Relaxed structures from a DFT study of In on Si's site next to In on Si's site in Si (Fd-3m)

They can include metastable forms, forms that only their symmetry keeps from distorting, and reference structures, such as a clean host or a free molecule. Many lattices were held, and may come from another functional. Learned potentials proposed many of the starting structures, and made any amorphous part.

A supercell with the defect (2 In and 214 Si atoms, charge -1, net moment 1 μB), relaxed in HSE06:
216
Lattice="16.3327 0 0 0 0 16.3327 0 -16.3327 0" pbc="T T T"
Si 0.682 -15.651 0.68
Si 11.572 -15.652 0.673
Si 6.139 -15.646 0.689
Si 3.407 -12.924 0.683
Si 8.85 -12.929 0.677
Si 14.29 -12.934 0.673
Si 0.682 -10.202 0.686
Si 6.125 -10.206 0.682
Si 11.568 -10.211 0.677
Si 3.403 -7.482 0.688
Si 8.845 -7.486 0.682
Si 14.286 -7.5 0.687
Si 0.681 -4.766 0.684
Si 6.121 -4.764 0.688
Si 11.564 -4.768 0.682
Si 3.405 -2.041 0.684
Si 8.841 -2.043 0.686
Si 14.29 -2.043 0.679
Si 4.769 -14.287 2.04
Si 10.211 -14.29 2.034
Si 15.652 -14.289 2.038
Si 2.047 -11.555 2.035
Si 7.487 -11.569 2.04
Si 12.929 -11.573 2.034
Si 15.65 -8.852 2.036
Si 4.765 -8.844 2.045
Si 10.207 -8.849 2.04
Si 2.042 -6.121 2.049
Si 7.482 -6.126 2.045
Si 12.925 -6.13 2.038
Si 4.76 -3.403 2.049
Si 10.194 -3.408 2.033
Si 15.65 -3.404 2.042
Si 2.043 -0.679 2.043
Si 7.491 -0.679 2.036
Si 12.928 -0.68 2.038
Si 14.291 -15.652 3.401
Si 3.407 -15.647 3.398
Si 8.839 -15.646 3.388
Si 0.681 -12.906 3.379
Si 6.124 -12.925 3.403
Si 11.569 -12.93 3.397
Si 3.403 -10.201 3.407
Si 8.845 -10.206 3.402
Si 14.285 -10.201 3.388
Si 0.679 -7.501 3.388
Si 6.12 -7.481 3.408
Si 11.564 -7.486 3.402
Si 3.393 -4.753 3.418
Si 8.84 -4.764 3.406
Si 14.285 -4.769 3.396
Si 0.678 -2.039 3.402
Si 6.14 -2.04 3.387
Si 11.544 -2.042 3.378
Si 2.041 -14.258 4.729
Si 15.652 -11.545 4.74
Si 15.65 -6.151 4.736
Si 12.896 -3.403 4.727
Si 4.792 -0.679 4.736
Si 10.183 -0.68 4.739
Si 7.487 -14.287 4.759
Si 12.927 -14.288 4.759
Si 4.763 -11.563 4.764
Si 10.208 -11.569 4.759
Si 2.042 -8.84 4.768
Si 7.482 -8.844 4.763
Si 12.925 -8.849 4.758
Si 4.756 -6.118 4.771
Si 10.202 -6.125 4.763
Si 2.029 -3.39 4.782
Si 7.479 -3.403 4.767
Si 15.651 -0.68 4.764
Si 11.533 -15.652 6.09
Si 0.686 -15.602 6.078
Si 6.13 -15.647 6.12
Si 3.405 -12.926 6.123
Si 8.844 -12.924 6.12
Si 14.292 -12.896 6.092
Si 0.68 -10.205 6.123
Si 6.12 -10.201 6.124
Si 11.564 -10.206 6.12
Si 3.392 -7.47 6.135
Si 8.839 -7.482 6.124
Si 14.285 -7.491 6.12
Si 0.647 -4.788 6.1
Si 6.11 -4.753 6.135
Si 11.564 -4.766 6.122
Si 3.429 -2.009 6.098
Si 8.843 -2.042 6.122
Si 14.239 -2.047 6.077
Si 15.647 -14.245 7.436
Si 15.499 -3.507 7.38
Si 12.882 -0.675 7.434
Si 2.15 -0.528 7.378
Si 4.798 -14.258 7.487
Si 10.201 -14.286 7.48
Si 2.041 -11.568 7.486
Si 7.493 -11.555 7.48
Si 12.925 -11.564 7.48
Si 10.194 -8.854 7.48
Si 4.759 -8.84 7.486
Si 15.65 -8.846 7.484
Si 12.897 -6.159 7.486
Si 2.028 -6.105 7.499
Si 7.479 -6.121 7.485
Si 4.745 -3.39 7.498
Si 10.206 -3.403 7.485
Si 7.485 -0.679 7.485
Si 14.185 -15.548 8.694
In 0.804 -2.162 8.723
Si 8.847 -15.651 8.845
Si 3.45 -15.602 8.842
Si 0.681 -12.931 8.847
Si 6.149 -12.906 8.846
Si 11.542 -12.903 8.845
Si 3.405 -10.205 8.847
Si 8.841 -10.202 8.845
Si 14.29 -10.209 8.845
Si 0.678 -7.486 8.849
Si 6.139 -7.501 8.848
Si 11.545 -7.509 8.846
Si 8.843 -4.766 8.847
Si 14.24 -4.81 8.842
Si 6.125 -2.039 8.849
Si 11.569 -2.042 8.846
Si 3.427 -4.788 8.881
Si 7.489 -14.289 10.208
Si 12.905 -14.267 10.174
Si 2.092 -14.245 10.213
Si 10.193 -11.554 10.206
Si 15.654 -11.569 10.206
Si 4.788 -11.545 10.208
Si 7.491 -8.852 10.209
Si 2.043 -8.846 10.21
Si 12.928 -8.85 10.208
Si 4.791 -6.151 10.21
Si 10.184 -6.148 10.208
Si 15.652 -6.124 10.208
Si 12.883 -3.453 10.213
Si 7.485 -3.404 10.21
Si 4.763 -0.68 10.209
Si 10.208 -0.683 10.205
In 15.529 -0.56 10.332
Si 2.147 -3.507 10.361
Si 6.126 -15.652 11.569
Si 11.588 -15.665 11.556
Si 3.436 -12.896 11.568
Si 8.854 -12.934 11.569
Si 14.304 -12.95 11.556
Si 0.682 -10.208 11.57
Si 6.139 -10.2 11.574
Si 11.573 -10.215 11.569
Si 3.407 -7.491 11.575
Si 8.84 -7.5 11.574
Si 14.291 -7.487 11.569
Si 0.685 -4.809 11.619
Si 6.131 -4.769 11.575
Si 11.534 -4.796 11.568
Si 3.45 -2.047 11.621
Si 8.848 -2.043 11.57
Si 0.834 -15.547 11.675
Si 14.182 -2.194 11.677
Si 4.769 -14.288 12.933
Si 10.223 -14.301 12.92
Si 2.048 -11.563 12.935
Si 7.493 -11.572 12.931
Si 12.941 -11.585 12.919
Si 10.212 -8.854 12.931
Si 4.769 -8.849 12.934
Si 15.652 -8.85 12.932
Si 7.489 -6.13 12.935
Si 12.928 -6.129 12.932
Si 10.203 -3.408 12.934
Si 7.49 -0.68 12.932
Si 15.686 -14.267 12.955
Si 2.041 -6.159 12.963
Si 15.647 -3.452 12.977
Si 4.8 -3.403 12.964
Si 2.094 -0.675 12.978
Si 12.904 -0.713 12.956
Si 3.437 -15.652 14.327
Si 8.854 -15.652 14.288
Si 14.304 -15.665 14.272
Si 0.683 -12.903 14.318
Si 6.131 -12.929 14.292
Si 11.576 -12.937 14.284
Si 3.407 -10.206 14.296
Si 8.851 -10.211 14.292
Si 14.291 -10.215 14.286
Si 0.681 -7.509 14.315
Si 6.125 -7.485 14.296
Si 11.569 -7.491 14.291
Si 3.405 -4.766 14.296
Si 8.845 -4.768 14.296
Si 14.292 -4.796 14.325
Si 0.681 -2.042 14.29
Si 6.149 -2.042 14.316
Si 11.541 -2.043 14.319
Si 7.493 -14.29 15.649
Si 12.94 -14.302 15.637
Si 10.213 -11.574 15.647
Si 12.929 -8.854 15.648
Si 2.048 -14.286 15.659
Si 4.768 -11.569 15.652
Si 15.653 -11.554 15.667
Si 2.047 -8.854 15.666
Si 7.488 -8.848 15.653
Si 4.764 -6.125 15.658
Si 10.209 -6.129 15.651
Si 15.652 -6.148 15.676
Si 2.042 -3.403 15.654
Si 7.494 -3.408 15.666
Si 12.925 -3.408 15.657
Si 4.788 -0.68 15.677
Si 10.192 -0.682 15.668
Si 15.655 -0.683 15.652
